Relaxed structures: amorphous Hf64Mg19Nb10Al7 oxide

A learned potential made each cell by melting and quenching, and DFT then relaxed it at 0 K.

A cell of the glass, with its volume free (Al2Hf23Mg7Nb4O66), relaxed in r2SCAN+rVV10:
102
Lattice="10.6291 0 0 0 10.6291 0 0 0 10.6291" pbc="T T T"
O 4.911 7.879 0.205
O 7.56 8.75 0.294
O 9.741 10.015 0.489
O 3.22 2.557 0.647
O 8.422 4.037 0.557
O 0.671 1.854 0.684
Hf 3.054 4.628 0.683
O 6.981 0.591 0.87
O 4.361 0.116 1.03
Mg 7.6 5.618 1.14
O 1.785 9.946 1.07
O 0.799 4.479 1.254
Hf 7.366 2.536 1.376
Hf 5.922 9.567 1.382
O 4.966 5.137 1.531
O 2.503 6.476 1.629
Mg 9.872 0.85 1.714
Hf 9.11 8.383 1.713
Mg 4.384 6.981 2.01
Mg 1.617 2.701 2.097
O 9.272 6.307 2.072
Nb 0.73 6.154 2.345
O 0.37 8.012 2.612
Hf 3.103 10.472 2.628
O 8.801 2.127 2.689
O 4.43 8.787 2.713
O 3.074 4.026 2.758
O 7.284 7.902 2.806
O 5.826 2.46 2.865
O 7.29 4.628 2.852
O 9.434 9.978 2.989
O 6.375 10.343 3.263
O 2.519 1.547 3.356
Hf 5.157 4.375 3.437
O 0.508 3.049 3.827
O 5.43 6.553 3.772
O 1.898 9.599 4
O 0.995 5.655 4.052
Hf 7.684 6.137 4.19
Hf 5.744 8.643 4.325
Hf 9.23 3.074 4.396
Hf 10.616 9.136 4.359
Hf 5.827 1.224 4.495
Hf 2.41 3.375 4.564
O 4.254 10.459 4.734
O 9.294 7.596 4.778
O 3.659 5.003 4.982
O 4.259 2.472 5.054
O 7.526 2.097 5.231
O 6.346 4.8 5.173
O 9.143 4.911 5.344
O 4.25 7.988 5.563
Mg 0.143 6.412 5.709
O 6.9 7.295 5.752
Hf 2.722 9.269 5.835
O 1.136 8.112 5.912
O 6.7 9.789 5.902
Hf 4.924 6.068 6.009
O 9.705 10.06 5.969
O 9.9 2.447 6.177
O 1.741 0.475 6.442
O 2.305 3.135 6.63
Hf 8.472 8.524 6.556
O 5.679 1.295 6.896
Hf 3.558 1.512 6.853
Al 7.321 2.053 6.986
O 0.819 5.239 7.234
Hf 10.515 0.808 7.431
Hf 9.671 4.16 7.39
O 9.56 7.077 7.407
O 3.864 10.098 7.431
O 4.979 4.418 7.476
O 3.357 6.397 7.468
Nb 5.76 9.866 7.639
O 7.585 3.649 7.816
O 8.271 0.914 7.89
Hf 2.702 4.551 8.062
O 5.179 8.044 8.198
O 7.495 8.925 8.28
O 10.29 2.607 8.522
O 9.975 9.877 8.674
O 3.594 2.039 8.769
Hf 0.253 6.741 8.927
Nb 6.095 4.362 9.027
O 1.377 0.584 9.146
O 1.871 8.422 9.065
O 6.003 0.085 9.287
O 9.82 5.079 9.25
Hf 3.589 7.302 9.294
O 1.69 3.641 9.585
Mg 6.578 7.735 9.581
O 4.242 5.147 9.669
O 2.013 5.981 9.651
O 6.922 5.845 9.756
Hf 8.178 10.609 9.752
Al 2.118 1.982 9.984
Nb 0.804 9.647 10.155
Mg 4.783 1.461 10.329
O 6.029 2.979 10.26
Hf 10.16 3.383 10.436
O 8.845 1.74 10.573
O 10.401 7.731 10.577

A cell of the glass, with its volume free (Al3Hf23Mg7Nb3O65), relaxed in r2SCAN+rVV10:
101
Lattice="10.4772 0 0 0 10.4772 0 0 0 10.4772" pbc="T T T"
O 9.611 4.545 0
O 7.506 3.002 0.059
O 5.46 4.505 0.085
O 8.509 7.185 0.113
Nb 0.367 0.174 0.34
O 9.784 1.826 0.27
O 1.614 3.652 0.262
O 1.048 6.78 0.549
O 3.849 9.581 0.546
O 6.443 0.679 0.582
Mg 5.868 2.458 1.142
Mg 5.755 9.271 1.35
O 1.681 0.928 1.362
Mg 9.205 3.257 1.496
O 3.579 4.427 1.457
O 3.627 6.972 1.532
O 6.033 7.346 1.508
O 9.794 9.72 1.618
O 7.33 5.385 1.7
Nb 5.197 5.553 1.74
Hf 7.955 7.361 2.117
Mg 1.79 4.52 2.218
Hf 3.143 0.026 2.427
O 4.518 1.443 2.444
Mg 0.647 7.438 2.357
O 8.071 2.091 2.692
O 5.721 3.719 2.704
O 7.265 9.361 2.664
O 9.543 6.398 2.843
O 0.129 3.642 2.946
O 1.843 8.881 2.914
Hf 8.766 0.215 3.142
O 4.636 9.193 3.198
Al 4.279 2.881 3.403
O 1.752 6.224 3.486
O 2.679 3.398 3.643
O 4.922 5.971 3.693
Hf 3.372 7.386 3.663
O 2.28 0.688 4.148
O 9.647 8.925 4.119
O 10.282 0.934 4.307
Hf 7.109 3.028 4.253
Hf 9.794 4.968 4.266
O 7.362 7.561 4.394
O 7.537 4.967 4.459
Hf 1.213 2.483 4.635
Hf 6.155 9.349 4.59
O 7.599 0.46 4.842
Hf 1.008 9.648 4.796
O 5.203 2.662 4.88
Al 6.188 6.302 4.933
O 9.156 3.172 5.076
O 2.687 8.494 5.203
O 0.99 4.474 5.502
O 5.013 7.826 5.47
O 5.107 0.042 5.889
O 9.435 6.114 5.938
Hf 8.89 8.115 5.885
O 3.041 2.195 6.176
O 0.49 8.103 6.167
Hf 9.03 1.555 6.339
O 7.128 2.722 6.372
O 6.147 5.62 6.525
O 0.56 2.017 6.583
O 3.008 5.892 6.601
O 9.557 10.074 6.624
Mg 7.888 4.689 6.742
Hf 1.03 6.215 6.702
Hf 3.768 9.235 6.702
Hf 5.126 2.018 6.811
Mg 2.766 3.971 6.776
O 1.83 10.126 6.83
O 7.193 8.545 6.879
Al 2.076 1.372 7.518
Hf 4.676 6.024 7.833
O 4.553 3.875 7.906
O 3.765 0.58 8.007
O 9.41 7.776 8.122
Hf 0.336 9.307 8.108
O 9 2.302 8.24
O 0.458 4.921 8.192
O 3.944 8.068 8.327
O 6.326 1.182 8.363
O 2.23 3.021 8.475
O 8.341 5.514 8.453
O 1.329 7.339 8.481
Hf 7.441 7.955 8.811
O 0.909 0.955 8.922
Hf 0.277 3.086 9.202
O 6.133 6.483 9.171
O 9.19 10.047 9.411
O 3.342 5.726 9.469
Hf 10.187 6.313 9.537
Hf 4.897 0.271 9.652
Hf 7.905 1.189 9.655
O 6.245 9.209 9.67
Nb 3.405 3.805 10.001
O 1.366 9.225 10.002
Hf 7.448 4.979 10.147
Hf 2.762 7.618 10.2
O 4.287 2.141 10.277

A cell of the glass, with its volume free (Al2Hf23Mg7Nb4O66), relaxed in r2SCAN+rVV10:
102
Lattice="10.8647 0 0 0 10.8647 0 0 0 10.8647" pbc="T T T"
O 1.679 1.832 0.111
Al 9.906 5.628 0.104
Nb 1.539 3.791 0.181
O 1.693 8.832 0.284
Hf 10.56 8.794 0.341
O 8.503 2.296 0.376
O 4.515 9.32 0.539
O 9.989 10.716 0.461
O 6.019 1.02 0.607
O 10.587 4.021 0.696
Hf 8.101 0.319 0.849
O 9.666 7.185 0.787
O 8.386 4.846 0.891
O 6.165 6.974 1.037
Hf 3.939 0.409 1.235
Mg 0.695 0.632 1.461
Mg 4.108 4.354 1.476
O 6.128 3.983 1.656
O 7.426 9.481 1.75
Nb 5.789 8.603 1.84
O 4.141 2.294 1.89
O 2.142 3.942 1.916
Hf 9.336 3.198 2.148
Nb 6.03 2.245 2.196
O 2.369 10.712 2.227
O 1.52 6.701 2.257
Mg 7.233 5.706 2.414
Hf 2.035 8.546 2.366
O 0.115 9.356 2.517
O 7.848 1.383 2.623
O 10.639 1.819 2.61
O 5.137 10.587 2.779
O 3.925 5.541 2.958
O 3.996 8.256 3.019
O 0.022 4.312 3.418
O 6.281 7.67 3.495
Hf 1.951 5.271 3.564
O 8.402 3.952 3.825
O 8.643 6.732 3.985
O 5.906 2.06 4.064
O 6.18 5.144 4.196
Mg 0.507 2.552 4.31
O 1.966 9.067 4.407
Hf 4.13 9.81 4.44
Mg 7.305 0.441 4.479
Hf 4.783 6.537 4.485
O 8.808 9.843 4.503
Hf 10.824 9.882 4.559
O 2.322 3.273 4.685
Hf 9.832 5.373 4.794
O 0.603 6.497 4.829
Hf 7.676 8.232 4.903
Hf 6.808 3.537 5.138
O 6.088 9.742 5.146
O 3.584 0.684 5.22
O 10.814 0.864 5.19
O 2.998 5.996 5.233
O 8.003 1.861 5.74
O 3.954 8.289 5.835
Nb 3.226 2.3 5.979
O 4.903 3.324 6.071
O 10.535 3.528 6.092
Hf 1.926 7.49 6.147
O 6.303 7.046 6.163
O 0.387 8.969 6.368
Hf 9.656 1.759 6.742
O 9.361 5.711 6.747
O 8.446 8.196 6.79
O 6.997 4.429 6.947
O 1.731 1.769 6.99
Mg 5.547 8.863 6.965
O 1.269 5.844 7.4
Hf 7.625 6.319 7.599
O 6.841 10.664 7.576
O 9.79 10.834 7.714
O 3.965 5.236 7.921
Hf 5.312 3.855 8.032
Hf 10.675 4.589 7.977
Al 0.282 9.652 7.995
O 4.043 2.119 8.083
O 2.192 8.013 8.181
O 9.299 2.931 8.421
Hf 8.255 9.486 8.356
O 4.646 9.77 8.406
O 7.005 7.847 8.845
O 1.605 10.497 8.794
Hf 2.264 1.542 8.949
O 1.26 3.365 8.965
O 6.474 2.478 9.142
Hf 2.574 6.039 9.05
Hf 5.769 0.518 9.154
O 10.14 8.786 9.203
O 6.515 5.145 9.267
O 9.198 5.359 9.289
Hf 3.188 9.161 9.595
Hf 7.999 3.696 9.882
O 3.919 7.285 9.885
Mg 5.798 6.817 10.023
O 7.399 10.424 9.983
O 3.749 0.489 10.07
O 0.807 5.619 10.125
O 3.266 4.569 10.509

A cell of the glass, with its volume free (Al3Hf23Mg6Nb3O64), relaxed in r2SCAN+rVV10:
99
Lattice="10.5531 0 0 0 10.5531 0 0 0 10.5531" pbc="T T T"
O 0.168 3.058 0.164
O 5.865 4.742 0.351
Hf 9.152 4.708 0.539
O 8.115 3.029 0.659
O 7.347 8.41 0.667
O 2.245 8.845 0.722
O 1.986 6.299 0.96
O 4.53 10.137 1.117
O 9.762 0.47 1.208
Hf 6.535 6.597 1.154
O 7.266 0.343 1.303
O 9.966 8.04 1.251
O 2.104 1.125 1.396
O 4.918 2.184 1.421
O 2.472 3.959 1.401
Al 1.062 7.714 1.423
Mg 6.504 3.507 1.692
Hf 0.205 2.041 1.92
Hf 8.682 9.383 1.892
O 7.824 5.28 2.074
O 4.728 6.709 2.229
O 10.19 4.067 2.333
Nb 3.394 2.622 2.408
Hf 2.898 9.829 2.387
Hf 5.698 0.512 2.486
Hf 3.004 5.742 2.739
O 1.925 7.8 3.038
O 7.184 7.799 3.151
O 4.243 4.09 3.273
O 6.568 2.53 3.43
O 3.868 1.094 3.547
O 1.525 2.477 3.495
O 4.612 9.348 3.587
Mg 8.31 6.167 3.748
O 10.349 6.332 3.69
O 9.615 1.736 3.781
O 9.51 9.159 3.791
O 7.2 0.063 3.927
O 1.46 10.141 3.875
Nb 0.107 4.459 4.126
Hf 5.34 7.487 4.123
Al 7.896 1.708 4.256
O 1.924 5.003 4.285
O 3.694 6.54 4.631
Hf 0.55 8.156 4.602
Mg 5.534 3.806 4.798
O 6.458 5.647 4.826
O 8.923 4.517 5.005
Hf 0.871 1.199 5.06
Hf 7.876 9.05 5.107
Mg 4.169 0.146 5.327
O 8.813 7.28 5.518
O 0.558 3.305 5.698
O 6.17 8.22 5.802
O 7.736 2.298 5.905
O 3.755 3.932 6.055
O 1.194 6.784 6.062
O 2.495 0.963 6.225
Nb 2.877 5.608 6.26
O 0.694 9.327 6.342
O 5.126 1.543 6.433
O 3.862 9.105 6.38
Hf 7.686 5.852 6.493
O 8.228 10.164 6.585
O 10.245 1.249 6.679
Hf 9.37 3.12 6.774
O 4.206 6.491 7.283
O 6.831 4.24 7.445
O 9.401 5.096 7.433
Al 5.15 8.215 7.391
Hf 3.412 2.356 7.494
Hf 6.525 2.213 7.702
Hf 2.445 9.591 7.74
O 1.802 5.02 7.761
Hf 9.849 10.053 7.761
O 6.639 6.771 7.916
Hf 0.265 6.502 7.954
O 9.414 7.944 8.118
O 6.281 9.228 8.384
O 8.587 2.27 8.472
O 4.897 3.242 8.539
O 3.514 0.628 8.676
O 1.755 7.708 8.703
O 0.933 10.476 8.838
O 3.963 8.772 8.855
O 2.116 2.748 8.988
Hf 5.493 5.199 9.023
Hf 7.67 8.123 9.237
O 6.421 1.199 9.438
O 8.713 9.977 9.462
O 3.506 5.387 9.645
Mg 5.075 10.305 9.651
O 0.093 5.539 9.82
Mg 2.001 1.052 9.955
Hf 1.749 4.391 10.003
O 7.974 6.114 10.139
O 5.351 7.1 10.085
Hf 3.29 7.378 10.066
Hf 8.232 1.241 10.249

A cell of the glass, with its volume free (Al2Hf22Mg7Nb4O64), relaxed in r2SCAN+rVV10:
99
Lattice="10.6716 0 0 0 10.6716 0 0 0 10.6716" pbc="T T T"
Hf 3.057 6.727 0.065
O 6.948 8.701 0.123
O 5.504 0.963 0.33
O 0.885 10.595 0.332
O 3.777 8.642 0.487
O 8 5.018 0.572
Hf 6.907 6.702 0.6
Hf 10.399 8.752 0.591
O 9.9 2.09 0.764
O 2.512 4.803 0.755
O 5.079 6.242 1.125
Mg 9.493 3.967 1.415
O 9.084 10.062 1.438
O 3.857 2.271 1.526
Hf 1.78 1.443 1.849
O 2.717 6.907 2.149
Mg 7.396 9.343 2.103
O 5.447 9.764 2.053
O 7.081 0.982 2.328
O 7.642 7.344 2.334
O 0.029 8.005 2.336
Nb 5.238 1.149 2.407
Hf 9.107 1.16 2.413
O 0.951 3.445 2.472
O 3.064 10.626 2.516
Hf 3.924 8.477 2.612
Hf 2.066 5.086 2.82
Mg 5.253 5.392 2.937
O 8.9 3.19 3.04
O 0.305 0.852 3.109
O 5.699 2.945 3.356
O 5.287 7.386 3.671
O 3.689 4.619 3.765
O 2.525 2.085 3.972
O 6.896 5.269 4.038
Al 10.583 7.609 3.982
O 0.814 6.004 4.133
O 7.526 9.203 4.115
O 2.776 8.776 4.194
O 4.779 0.77 4.309
Mg 0.522 2.394 4.32
Nb 7.176 7.211 4.308
Hf 7.504 3.303 4.474
O 8.405 1.261 4.609
Hf 2.827 0.146 4.672
O 9.167 6.798 4.743
Hf 4.237 2.913 4.905
O 0.486 8.646 5.317
Al 7.845 10.419 5.337
O 1.098 0.773 5.745
O 8.724 4.15 5.817
Hf 10.323 5.42 5.857
O 0.426 3.407 6.034
Hf 2.369 7.977 6.038
O 6.038 3.02 6.059
O 6.809 7.433 6.149
O 3.041 3.886 6.226
O 3.535 1.468 6.383
O 3.524 9.666 6.353
O 8.886 9.507 6.492
O 1.558 6.164 6.622
O 4.032 6.974 6.556
O 6.711 0.132 6.652
Hf 0.103 10.07 6.928
Hf 1.769 2.304 7.161
Mg 9.392 2.9 7.212
Hf 4.82 0.136 7.349
O 5.353 5.092 7.469
Hf 3.21 5.359 7.547
O 9.451 1.006 7.552
O 9.905 5.955 7.733
O 1.457 8.698 7.735
Hf 5.735 7.171 7.791
Nb 6.188 3.541 8.105
O 1.251 0.647 8.329
Hf 7.998 10.162 8.293
O 5.39 1.813 8.363
O 8.024 3.739 8.447
O 5.897 9.222 8.466
O 0.225 2.969 8.679
O 2.899 3.378 8.658
Mg 0.521 7.197 8.708
O 9.918 9.644 9.02
O 1.857 5.654 9.132
O 7.088 6.46 9.127
O 4.175 6.77 9.089
O 3.823 0.067 9.235
Hf 8.866 5.481 9.419
Mg 2.044 9.803 9.464
O 8.154 0.82 9.661
Hf 10.21 1.056 9.672
O 5.365 3.773 9.807
Nb 1.394 3.969 10.027
Hf 4.148 2.187 10.1
O 9.527 7.233 10.182
O 1.463 7.98 10.316
Hf 5.282 9.73 10.505
O 2.01 2.227 10.611
O 10.469 4.736 10.58

A cell of the glass, with its volume free (Al3Hf23Mg7Nb3O65), relaxed in r2SCAN+rVV10:
101
Lattice="10.6426 0 0 0 10.6426 0 0 0 10.6426" pbc="T T T"
O 5.513 2.67 -0.001
O 3.913 10.327 0.155
Mg 4.397 8.518 0.362
O 2.914 1.947 0.515
Hf 8.97 4.436 0.5
Al 9.927 1.577 0.618
O 6.581 0.377 0.712
O 0.424 7.722 1.027
O 7.214 5.831 1.15
Hf 4.729 1.228 1.242
O 6.201 8.216 1.198
O 10.486 3.198 1.255
Hf 5.643 4.29 1.292
O 8.763 8.594 1.269
Hf 2.122 6.686 1.362
Al 7.288 9.612 1.458
O 1.989 4.684 1.587
O 7.583 3.352 1.682
O 4.557 5.992 1.651
O 3.225 8.281 1.902
O 9.598 5.439 2.146
O 9.949 0.771 2.187
O 4.678 2.896 2.494
Hf 9.803 7.517 2.736
Hf 6.186 6.892 2.867
O 4.552 0.167 3.042
O 1.445 2.521 3.148
Hf 0.443 4.347 3.054
Al 0.691 0.978 3.228
O 0.999 6.483 3.245
O 7.315 9.936 3.151
O 1.816 10.295 3.245
O 6.189 4.827 3.411
Nb 3.299 9.272 3.499
Hf 7.715 3.423 3.696
O 8.03 6.955 3.714
Mg 8.817 0.279 3.782
Mg 3.176 2.957 3.794
O 5.305 8.506 3.879
O 9.979 9.011 4.028
O 9.597 3.26 4.099
O 7.175 1.644 4.233
O 3.421 4.764 4.577
O 3.003 7.706 4.62
Hf 6.013 10.436 4.595
O 10.544 0.852 4.819
O 0.836 4.486 5.052
Mg 1.903 6.106 5.163
Hf 5.166 4.694 5.331
O 5.806 6.539 5.261
O 3.894 9.934 5.363
O 2.468 2.179 5.522
Mg 7.905 6.733 5.71
O 7.039 3.837 5.773
O 7.964 10.571 5.761
Hf 0.441 2.693 5.857
Hf 4.549 8.014 5.949
Hf 10.304 9.719 5.913
O 5.269 1.319 6.015
O 8.844 8.244 6.399
O 1.212 8.722 6.389
O 6.076 9.208 6.452
Hf 7.22 1.776 6.584
Hf 3.285 0.794 6.677
O 9.198 2.16 6.833
O 8.949 5.361 6.901
O 1.253 6.158 7.206
O 1.009 0.956 7.295
O 4.954 4.734 7.351
O 3.503 7.155 7.377
Nb 7.701 9.218 7.551
O 0.383 3.613 7.745
O 6.844 6.867 7.704
Hf 7.156 4.85 7.88
O 9.612 10.003 7.855
O 3.067 9.822 8.023
Nb 10.464 5.426 8.124
O 7.313 0.416 8.206
Hf 1.763 8.13 8.2
O 6.686 2.885 8.251
O 3.598 1.706 8.413
Hf 10.001 1.277 8.484
Mg 4.751 3.179 8.874
Hf 4.109 6.011 8.928
O 10.52 7.403 8.86
O 8.409 5.457 9.433
O 8.008 8.56 9.388
O 5.156 7.635 9.531
Hf 2.513 0.454 9.636
O 3.19 4.324 9.579
O 5.845 5.131 9.71
O 1.178 9.545 9.689
Mg 7.108 1.595 9.872
O 0.761 1.701 9.987
O 8.88 2.556 10.036
O 0.191 4.896 10.007
O 2.638 7.041 10.016
Hf 6.92 6.981 10.102
Hf 9.986 8.839 10.222
O 9.428 0.16 10.27
Hf 1.683 3.505 10.625
